Relaxed structures from a DFT study of the aqueous cleavage of the Si-C bond of Si(CH3)2(OH)-CH3 (a cluster model of a low-k organosilicate) by water; 3 further explicit waters

They can include metastable forms and fragments. Learned potentials proposed many of the starting structures.

The reactants' complex (3 C, 18 H, 5 O and 1 Si atoms, singlet), relaxed in B3LYP-D4 in a continuum of water:
27
pbc="F F F"
C 0.582 -1.143 -1.133
Si -0.735 -1.305 0.183
C -2.391 -1.661 -0.602
O -0.836 0.136 1.045
C -0.275 -2.6 1.441
O 2.795 1.695 -0.056
O 1.475 0.943 2.215
O -1.479 2.302 -0.435
O 0.882 2.699 -1.725
H 1.569 -0.946 -0.684
H 0.35 -0.317 -1.824
H 0.655 -2.071 -1.724
H -2.678 -0.855 -1.298
H -2.355 -2.604 -1.174
H -3.182 -1.754 0.16
H 1.594 2.349 -1.128
H -0.166 -3.586 0.958
H -1.047 -2.687 2.223
H 0.682 -2.354 1.929
H 2.343 1.427 0.785
H 1.101 3.633 -1.86
H 0.594 0.664 1.853
H -1.107 0.933 0.517
H 1.283 1.681 2.813
H -2.141 2.076 -1.106
H -0.645 2.479 -0.943
H 3.131 0.867 -0.431

The products' complex (3 C, 18 H, 5 O and 1 Si atoms, singlet), relaxed in B3LYP-D4 in a continuum of water:
27
pbc="F F F"
C -1.64 -1.801 0.194
Si -1.702 0.05 0.108
C -3.372 0.777 0.457
O -1.24 0.619 -1.371
C 2.109 2.223 -0.073
O 1.558 -1.018 1.875
O -0.607 0.549 1.281
O 2.246 -1.928 -0.606
O 1.009 -0.389 -2.482
H -1.891 -2.157 1.206
H -0.635 -2.173 -0.062
H -2.359 -2.244 -0.514
H -3.334 1.878 0.44
H -3.733 0.461 1.449
H -4.107 0.448 -0.296
H -0.406 0.259 -1.773
H 1.257 2.365 -0.752
H 2.946 2.861 -0.392
H 1.81 2.492 0.95
H 0.799 -0.409 1.701
H 2.259 -0.452 2.232
H 2.418 1.168 -0.096
H -0.423 1.498 1.358
H 1.931 -2.843 -0.656
H 2.007 -1.622 0.306
H 1.47 -0.943 -1.801
H 1.63 0.328 -2.683

An intermediate (3 C, 18 H, 5 O and 1 Si atoms, singlet), relaxed in B3LYP-D4 in a continuum of water:
27
pbc="F F F"
C -0.531 2.959 0.008
Si 0.526 1.659 -0.74
C 2.341 1.843 -0.542
O -0.08 0.527 -1.607
C 0.329 -0.029 1.94
O 1.208 -1.877 -2.003
O -2.132 -2.545 0.574
O 0.502 -3.261 0.348
O -2.525 -0.485 -1.171
H -0.142 3.251 0.996
H -1.577 2.63 0.094
H -0.492 3.85 -0.645
H 2.586 2.097 0.501
H 2.674 2.684 -1.177
H 2.877 0.932 -0.846
H 0.766 -1.004 -1.889
H 0.62 0.968 2.301
H 0.24 -0.71 2.799
H -0.643 0.019 1.429
H -0.442 -2.99 0.479
H 0.98 -2.372 -1.185
H -2.36 -2.204 1.451
H -2.292 -1.787 -0.047
H 1.097 -0.426 1.259
H 0.982 -2.837 1.075
H -1.637 -0.091 -1.385
H -2.875 -0.802 -2.017

A reactant or product on its own (2 C, 8 H, 2 O and 1 Si atoms, singlet), relaxed in B3LYP-D4 in a continuum of water:
13
pbc="F F F"
C 1.542 0.029 0.908
Si 0.007 0.351 -0.07
C -1.054 -1.139 -0.388
O 0.514 1.004 -1.518
O -0.861 1.484 0.795
H 1.293 -0.378 1.901
H 2.119 0.958 1.053
H 2.187 -0.698 0.39
H -1.39 -1.589 0.561
H -0.496 -1.903 -0.954
H -1.95 -0.868 -0.972
H -0.137 1.092 -2.231
H -1.775 1.659 0.525
